Relaxed crystal structures

SrGdCuSe3 (Pnma), relaxed in r2SCAN+rVV10:
{"group": "Pnma", "cell": {"a": 10.679, "b": 4.086, "c": 13.452}, "sites": [["Sr", "4c", 0.2278, 0.25, 0.0001], ["Gd", "4c", 0.4848, 0.25, 0.2429], ["Cu", "4c", 0.2623, 0.25, 0.7217], ["Se", "4c", 0.0874, 0.25, 0.6054], ["Se", "4c", 0.2383, 0.25, 0.328], ["Se", "4c", 0.4474, 0.25, 0.6144]]}

SrCuF4 (Pnma), relaxed in r2SCAN+rVV10:
{"group": "Pnma", "cell": {"a": 5.903, "b": 3.939, "c": 14.056}, "sites": [["Sr", "4c", 0.6576, 0.75, 0.3809], ["Cu", "4c", 0.1915, 0.25, 0.3428], ["F", "4c", 1.0411, 0.25, 0.2261], ["F", "4c", 0.3917, 0.25, 0.4465], ["F", "4c", 0.889, 0.25, 0.4131], ["F", "4c", 0.2418, 0.75, 0.3216]]}

BiF5 (Pnma), relaxed in r2SCAN+rVV10:
{"group": "Pnma", "cell": {"a": 10.84, "b": 4.262, "c": 8.275}, "sites": [["Bi", "4c", 0.1793, 0.25, 0.3699], ["F", "4c", 0.5374, 0.25, 0.2761], ["F", "4c", 0.2904, 0.25, 0.1816], ["F", "4c", 0.3256, 0.25, 0.5101], ["F", "4c", 0.0701, 0.25, 0.5602], ["F", "4c", 0.185, 0.75, 0.359]]}

PaF5 (Cmcm), relaxed in r2SCAN+rVV10:
{"group": "Cmcm", "cell": {"a": 4.495, "b": 8.662, "c": 8.487}, "sites": [["Pa", "4c", 0, 0.0993, 0.25], ["F", "4a", 0, 0, 0], ["F", "4c", 0, 0.5648, 0.25], ["F", "4c", 0, 0.8597, 0.25], ["F", "8f", 0, 0.2779, 0.0925]]}

SnO2 (Pnma), relaxed in r2SCAN+rVV10:
{"group": "Pnma", "cell": {"a": 19.614, "b": 3.195, "c": 4.774}, "sites": [["Sn", "4c", 0.0696, 0.25, 0.0426], ["Sn", "4c", 0.1898, 0.75, 0.5408], ["O", "4c", 0.017, 0.75, 0.2172], ["O", "4c", 0.1166, 0.75, 0.8451], ["O", "4c", 0.1419, 0.25, 0.3499], ["O", "4c", 0.2377, 0.25, 0.7305]]}

VBO4 (Pnma), relaxed in r2SCAN+rVV10:
{"group": "Pnma", "cell": {"a": 4.337, "b": 3.519, "c": 19.073}, "sites": [["V", "4c", 0.8852, 0.25, 0.0616], ["B", "4c", 0.8753, 0.25, 0.2172], ["O", "4c", 0.523, 0.25, 0.0625], ["O", "4c", 0.0055, 0.25, 0.9584], ["O", "4c", -0.0043, 0.25, 0.1513], ["O", "4c", 0.5617, 0.25, 0.225]]}

MnGeO4 (Pnma), relaxed in r2SCAN+rVV10:
{"group": "Pnma", "cell": {"a": 17.98, "b": 2.859, "c": 4.442}, "sites": [["Mn", "4c", 0.0682, 0.25, 0.0348], ["Ge", "4c", 0.189, 0.75, 0.5329], ["O", "4c", 0.0163, 0.75, 0.2201], ["O", "4c", 0.114, 0.75, 0.8323], ["O", "4c", 0.1415, 0.25, 0.3399], ["O", "4c", 0.2371, 0.25, 0.7245]]}

NiGeO4 (Pnma), relaxed in r2SCAN+rVV10:
{"group": "Pnma", "cell": {"a": 17.85, "b": 2.84, "c": 4.344}, "sites": [["Ni", "4c", 0.0662, 0.25, 0.033], ["Ge", "4c", 0.1872, 0.75, 0.5307], ["O", "4c", 0.0159, 0.75, 0.224], ["O", "4c", 0.1079, 0.75, 0.8227], ["O", "4c", 0.1419, 0.25, 0.3263], ["O", "4c", 0.2336, 0.25, 0.7332]]}

MnO2 (Pnma), relaxed in r2SCAN+rVV10:
{"group": "Pnma", "cell": {"a": 17.941, "b": 2.85, "c": 4.41}, "sites": [["Mn", "4c", 0.0687, 0.25, 0.0341], ["Mn", "4c", 0.1891, 0.75, 0.5343], ["O", "4c", 0.0167, 0.75, 0.2211], ["O", "4c", 0.1137, 0.75, 0.8282], ["O", "4c", 0.1421, 0.25, 0.3355], ["O", "4c", 0.2363, 0.25, 0.7302]]}

PtSnO4 (Pnma), relaxed in r2SCAN+rVV10:
{"group": "Pnma", "cell": {"a": 18.97, "b": 3.173, "c": 4.669}, "sites": [["Pt", "4c", 0.0656, 0.25, 0.0881], ["Sn", "4c", 0.1866, 0.75, 0.5906], ["O", "4c", 0.007, 0.75, 0.2274], ["O", "4c", 0.1196, 0.75, 0.9421], ["O", "4c", 0.133, 0.25, 0.4189], ["O", "4c", 0.2375, 0.25, 0.7777]]}

NiO2 (Pnma), relaxed in r2SCAN+rVV10:
{"group": "Pnma", "cell": {"a": 18.656, "b": 2.78, "c": 4.237}, "sites": [["Ni", "4c", 0.0644, 0.25, 0.0042], ["Ni", "4c", 0.1937, 0.75, 0.0172], ["O", "4c", 0.0208, 0.75, 0.2226], ["O", "4c", 0.108, 0.75, 0.7871], ["O", "4c", 0.1492, 0.25, 0.2325], ["O", "4c", 0.2256, 0.25, 0.7692]]}

MnO2 (Pnma), relaxed in r2SCAN+rVV10:
{"group": "Pnma", "cell": {"a": 9.225, "b": 2.841, "c": 4.456}, "sites": [["Mn", "4c", 0.1343, 0.25, 0.0251], ["O", "4c", 0.0361, 0.75, 0.2171], ["O", "4c", 0.2181, 0.75, 0.8114]]}
